Relaxed structures: SrYAgSe3

In SrYAgSe3, one Se atom in 18 (5-fold site) was replaced by P, S or Br. All runs used one cell of 36 atoms, in which the atoms and the lattice relaxed.

P substituting for Se (5-fold site) in SrYAgSe3 (Cmcm), 1 in 18, relaxed in r2SCAN:
36
Lattice="6.2524 -6.9123 0.1715 -6.2524 -6.9123 0.1715 0 0.2644 -10.7391" pbc="T T T"
Y -6.192 -6.706 -10.56
Y -2.145 -6.706 -10.56
Y 2.084 -6.652 -10.559
P -4.168 -8.558 -9.995
Se 0.013 -8.597 -9.994
Se 4.155 -8.597 -9.994
Sr 0.017 -3.163 -8.186
Sr -2.101 -10.076 -8.015
Ag -4.168 -7.16 -7.989
Sr 2.084 -10.081 -7.929
Ag -0.009 -7.056 -7.88
Ag 4.178 -7.056 -7.88
Se -2.104 -5.475 -7.856
Se 2.084 -5.467 -7.861
Se 0.02 -12.388 -7.685
Se -4.168 -8.669 -5.86
Se 0.001 -8.683 -5.856
Se 4.167 -8.683 -5.856
Y -2.083 -6.768 -5.21
Y 2.084 -6.765 -5.186
Y -0.001 -13.68 -5.039
Se -4.168 -4.853 -4.545
Se 0.002 -4.856 -4.523
Se 4.166 -4.856 -4.523
Se -0.002 -1.182 -2.715
Se -2.082 -8.094 -2.543
Se 2.084 -8.084 -2.522
Ag -4.168 -6.49 -2.533
Ag -0.011 -6.486 -2.509
Ag 4.179 -6.486 -2.509
Sr -2.087 -3.476 -2.444
Sr 0.003 -10.388 -2.273
Sr 2.084 -3.433 -2.311
Se -4.168 -4.963 -0.409
Se -0.011 -4.982 -0.379
Se 4.179 -4.982 -0.379

P substituting for Se (5-fold site) in SrYAgSe3 (Cmcm), 1 in 18, relaxed in PBEsol:
36
Lattice="6.1674 -6.7849 0.1542 -6.1674 -6.7849 0.1542 0 0.2369 -10.5704" pbc="T T T"
Y -6.111 -6.606 -10.412
Y -2.112 -6.606 -10.412
Y 2.056 -6.553 -10.407
P -4.112 -8.464 -9.879
Se 0.01 -8.497 -9.856
Se 4.101 -8.497 -9.856
Sr 0.014 -3.123 -8.032
Sr -2.069 -9.908 -7.878
Ag -4.112 -7.077 -7.88
Sr 2.056 -9.906 -7.808
Ag -0.008 -6.961 -7.768
Ag 4.119 -6.961 -7.768
Se -2.08 -5.399 -7.751
Se 2.056 -5.386 -7.748
Se 0.024 -12.184 -7.597
Se -4.112 -8.562 -5.755
Se 0.001 -8.574 -5.757
Se 4.11 -8.574 -5.757
Y -2.056 -6.655 -5.144
Y 2.056 -6.65 -5.117
Y 0 -13.44 -4.99
Se -4.112 -4.738 -4.51
Se 0.005 -4.733 -4.492
Se 4.107 -4.733 -4.492
Se -0.014 -1.153 -2.679
Se -2.042 -7.938 -2.524
Se 2.056 -7.941 -2.5
Ag -4.112 -6.364 -2.511
Ag 0.004 -6.341 -2.484
Ag 4.107 -6.341 -2.484
Sr -2.058 -3.426 -2.431
Sr 0.002 -10.211 -2.276
Sr 2.056 -3.365 -2.308
Se -0.011 -4.855 -0.372
Se 4.123 -4.855 -0.372
Se -4.112 -4.846 -0.411

P substituting for Se (5-fold site) in SrYAgSe3 (Cmcm), 1 in 18, relaxed in HSE06:
36
Lattice="6.248 -6.9009 0.2079 -6.248 -6.9009 0.2079 0 0.32 -10.7628" pbc="T T T"
Y 2.083 -6.588 -10.545
P -4.165 -8.499 -10.017
Se 0.01 -8.529 -9.989
Se 4.155 -8.529 -9.989
Sr 0.012 -3.116 -8.192
Sr -2.095 -10.017 -7.984
Ag -4.165 -7.128 -7.982
Sr 2.083 -10.019 -7.913
Ag -0.009 -6.993 -7.864
Ag 4.174 -6.993 -7.864
Se -2.112 -5.43 -7.84
Se 2.083 -5.411 -7.84
Se 0.029 -12.331 -7.632
Se -4.165 -8.614 -5.833
Se 0.004 -8.627 -5.843
Se 4.161 -8.627 -5.843
Y -2.084 -6.73 -5.186
Y 2.083 -6.722 -5.162
Y 0.001 -13.63 -4.978
Se -4.165 -4.83 -4.506
Se 0 -4.829 -4.493
Se 4.165 -4.829 -4.493
Se -0.015 -1.16 -2.722
Se -2.068 -8.061 -2.514
Se 2.083 -8.061 -2.49
Ag -4.165 -6.481 -2.5
Ag 0.004 -6.454 -2.474
Ag 4.162 -6.454 -2.474
Sr -2.085 -3.461 -2.411
Sr 2.083 -3.401 -2.294
Sr 0.002 -10.362 -2.203
Se -4.165 -4.964 -0.361
Se -0.005 -4.971 -0.323
Se 4.171 -4.971 -0.323
Y -6.193 -6.957 0.21
Y -2.137 -6.957 0.21

S substituting for Se (5-fold site) in SrYAgSe3 (Cmcm), 1 in 18, relaxed in r2SCAN:
36
Lattice="6.254 -6.9045 0.1526 -6.254 -6.9045 0.1526 0 0.2364 -10.7267" pbc="T T T"
Y -6.215 -6.698 -10.569
Y -2.123 -6.698 -10.569
Y 2.085 -6.671 -10.568
Se -0.008 -8.612 -10.008
Se 4.177 -8.612 -10.008
S -4.169 -8.498 -9.999
Sr 0.013 -3.184 -8.157
Sr -2.097 -10.088 -8.004
Sr 2.085 -10.108 -7.937
Ag -4.169 -7.099 -7.903
Ag 0.005 -7.088 -7.883
Ag 4.164 -7.088 -7.883
Se -2.082 -5.485 -7.881
Se 2.085 -5.476 -7.877
Se -0.003 -12.389 -7.728
Se -4.169 -8.708 -5.88
Se -0.002 -8.707 -5.858
Se 4.171 -8.707 -5.858
Y -0.002 0.116 -5.371
Y -2.083 -6.789 -5.218
Y 2.085 -6.783 -5.202
Se -4.169 -4.868 -4.573
Se 0.001 -4.871 -4.553
Se 4.168 -4.871 -4.553
Se 0.008 -1.193 -2.694
Se -2.093 -8.097 -2.541
Se 2.085 -8.09 -2.537
Ag -4.169 -6.479 -2.547
Ag -0.007 -6.489 -2.53
Ag 4.176 -6.489 -2.53
Sr -2.083 -3.475 -2.473
Sr 2.085 -3.473 -2.394
Sr -0.002 -10.379 -2.321
Se -4.169 -4.963 -0.418
Se -0.006 -4.97 -0.4
Se 4.175 -4.97 -0.4

S substituting for Se (5-fold site) in SrYAgSe3 (Cmcm), 1 in 18, relaxed in PBEsol:
36
Lattice="6.1679 -6.7925 0.1161 -6.1679 -6.7925 0.1161 0 0.1797 -10.5504" pbc="T T T"
Y -6.13 -6.642 -10.428
Y -2.094 -6.642 -10.428
Y 2.056 -6.613 -10.428
Se -0.005 -8.554 -9.881
Se 4.117 -8.554 -9.881
S -4.112 -8.436 -9.856
Sr 0.017 -3.161 -8.015
Sr -2.073 -9.953 -7.899
Sr 2.056 -9.975 -7.829
Ag -4.112 -7.031 -7.802
Ag 0.003 -7.029 -7.79
Ag 4.109 -7.029 -7.79
Se -2.051 -5.432 -7.783
Se 2.056 -5.43 -7.777
Se -0.005 -12.224 -7.667
Se -4.112 -8.631 -5.792
Se -0.004 -8.632 -5.775
Se 4.116 -8.632 -5.775
Y -0.002 0.087 -5.281
Y -2.054 -6.706 -5.165
Y 2.056 -6.705 -5.15
Se -4.112 -4.779 -4.554
Se 0.003 -4.783 -4.536
Se 4.109 -4.783 -4.536
Se 0.007 -1.187 -2.651
Se -2.062 -7.979 -2.535
Se 2.056 -7.974 -2.529
Ag -4.112 -6.374 -2.536
Ag -0.005 -6.382 -2.52
Ag 4.117 -6.382 -2.52
Sr -2.054 -3.441 -2.483
Sr -0.002 -10.233 -2.367
Sr 2.056 -3.44 -2.413
Se -4.112 -4.852 -0.444
Se -0.01 -4.861 -0.426
Se 4.122 -4.861 -0.426

S substituting for Se (5-fold site) in SrYAgSe3 (Cmcm), 1 in 18, relaxed in HSE06:
36
Lattice="6.2508 -6.9092 0.1842 -6.2508 -6.9092 0.1842 0 0.2855 -10.7367" pbc="T T T"
Y -6.21 -6.654 -10.549
Y -2.124 -6.654 -10.549
Y 2.084 -6.628 -10.546
Se -0.009 -8.564 -9.993
Se 4.176 -8.564 -9.993
S -4.167 -8.445 -9.991
Sr 0.01 -3.146 -8.169
Sr -2.094 -10.056 -7.984
Sr 2.084 -10.072 -7.92
Ag -4.167 -7.058 -7.881
Ag 0.005 -7.043 -7.862
Ag 4.163 -7.043 -7.862
Se -2.083 -5.445 -7.857
Se 2.084 -5.436 -7.852
Se -0.001 -12.354 -7.672
Se -4.167 -8.675 -5.865
Se -0.001 -8.672 -5.843
Se 4.168 -8.672 -5.843
Y -0.002 0.141 -5.377
Y -2.082 -6.768 -5.193
Y 2.084 -6.761 -5.174
Se -4.167 -4.862 -4.538
Se 0.001 -4.865 -4.515
Se 4.167 -4.865 -4.515
Se 0.007 -1.188 -2.699
Se -2.091 -8.098 -2.515
Se 2.084 -8.091 -2.509
Ag -4.167 -6.484 -2.519
Ag -0.006 -6.493 -2.499
Ag 4.173 -6.493 -2.499
Sr -2.082 -3.47 -2.438
Sr -0.002 -10.38 -2.254
Sr 2.084 -3.464 -2.34
Se -4.167 -4.971 -0.382
Se -0.006 -4.98 -0.361
Se 4.173 -4.98 -0.361

Br substituting for Se (5-fold site) in SrYAgSe3 (Cmcm), 1 in 18, relaxed in r2SCAN:
36
Lattice="6.2851 -6.9248 -0.1491 -6.2851 -6.9248 -0.1491 0 -0.232 -10.7249" pbc="T T T"
Br -4.19 -9.094 -10.229
Se -0.029 -9.071 -10.209
Se 4.219 -9.071 -10.209
Se -0.016 -12.792 -8.388
Ag 0.041 -7.444 -8.189
Ag 4.149 -7.444 -8.189
Se -2.079 -5.867 -8.239
Se 2.095 -5.806 -8.225
Sr 2.095 -10.466 -8.134
Ag -4.19 -7.324 -8.06
Sr -2.037 -10.501 -7.982
Sr -0.058 -3.576 -7.833
Se -4.19 -9.025 -6.126
Se 0.013 -8.996 -6.083
Se 4.177 -8.996 -6.083
Y -2.088 -7.061 -5.492
Y 2.095 -7.049 -5.523
Y -0.007 -0.136 -5.343
Se -4.19 -5.119 -4.946
Se -0.014 -5.11 -4.945
Se 4.204 -5.11 -4.945
Sr 0.012 -10.54 -3.09
Sr 2.095 -3.645 -3.021
Sr -2.107 -3.616 -2.941
Se -2.103 -8.245 -2.791
Se 2.095 -8.235 -2.818
Ag -0.006 -6.659 -2.837
Ag 4.196 -6.659 -2.837
Ag -4.19 -6.642 -2.815
Se 0.008 -1.32 -2.642
Se -4.19 -5.028 -0.786
Se 0.037 -4.978 -0.848
Se 4.153 -4.978 -0.848
Y 2.095 -6.948 -0.152
Y -1.976 -6.824 -0.192
Y 6.166 -6.824 -0.192

Br substituting for Se (5-fold site) in SrYAgSe3 (Cmcm), 1 in 18, relaxed in PBEsol:
36
Lattice="6.1951 -6.814 -0.1354 -6.1951 -6.814 -0.1354 0 -0.2108 -10.552" pbc="T T T"
Br -4.13 -8.959 -10.073
Se -0.029 -8.945 -10.05
Se 4.159 -8.945 -10.05
Se -0.014 -12.572 -8.225
Se -2.051 -5.758 -8.09
Se 2.065 -5.702 -8.09
Sr 2.065 -10.276 -7.996
Ag 0.034 -7.325 -8.049
Ag 4.096 -7.325 -8.049
Sr -2.011 -10.305 -7.871
Ag -4.13 -7.222 -7.93
Sr -0.054 -3.491 -7.735
Se -4.13 -8.897 -6.005
Se 0.014 -8.87 -5.969
Se 4.116 -8.87 -5.969
Y -2.058 -6.939 -5.392
Y 2.065 -6.926 -5.423
Y -0.007 -0.125 -5.256
Se -4.13 -4.999 -4.855
Se -0.015 -4.991 -4.861
Se 4.145 -4.991 -4.861
Sr 0.013 -10.377 -3.005
Sr 2.065 -3.596 -2.95
Sr -2.078 -3.564 -2.87
Se 2.065 -8.097 -2.76
Ag -4.13 -6.52 -2.754
Ag -0.009 -6.53 -2.778
Ag 4.139 -6.53 -2.778
Se -2.073 -8.113 -2.725
Se 0.008 -1.299 -2.589
Se 0.036 -4.865 -0.802
Se 4.094 -4.865 -0.802
Se -4.13 -4.906 -0.747
Y -1.955 -6.717 -0.176
Y 6.085 -6.717 -0.176
Y 2.065 -6.837 -0.135

Br substituting for Se (5-fold site) in SrYAgSe3 (Cmcm), 1 in 18, relaxed in HSE06:
36
Lattice="6.2901 -6.924 -0.1734 -6.2901 -6.924 -0.1734 0 -0.2693 -10.739" pbc="T T T"
Br -4.193 -9.112 -10.266
Se -0.03 -9.088 -10.239
Se 4.223 -9.088 -10.239
Se -0.014 -12.805 -8.451
Se -2.083 -5.881 -8.277
Se 2.097 -5.826 -8.261
Ag 0.035 -7.451 -8.222
Ag 4.159 -7.451 -8.222
Sr 2.097 -10.479 -8.137
Ag -4.193 -7.34 -8.106
Sr -2.036 -10.524 -7.985
Sr -0.061 -3.6 -7.811
Se -4.193 -9.033 -6.155
Se 0.014 -9.005 -6.111
Se 4.18 -9.005 -6.111
Y 2.097 -7.066 -5.552
Y -2.09 -7.079 -5.524
Y -0.006 -0.155 -5.351
Se -4.193 -5.142 -4.982
Se -0.014 -5.135 -4.976
Se 4.207 -5.135 -4.976
Sr 0.012 -10.558 -3.172
Sr 2.097 -3.662 -3.066
Sr -2.108 -3.634 -2.998
Ag -0.001 -6.687 -2.865
Ag 4.195 -6.687 -2.865
Se -2.103 -8.261 -2.819
Se 2.097 -8.259 -2.842
Ag -4.193 -6.668 -2.847
Se 0.006 -1.337 -2.646
Se 0.038 -4.997 -0.88
Se 4.156 -4.997 -0.88
Se -4.193 -5.048 -0.819
Y 2.097 -6.949 -0.176
Y -1.978 -6.821 -0.217
Y 6.171 -6.821 -0.217
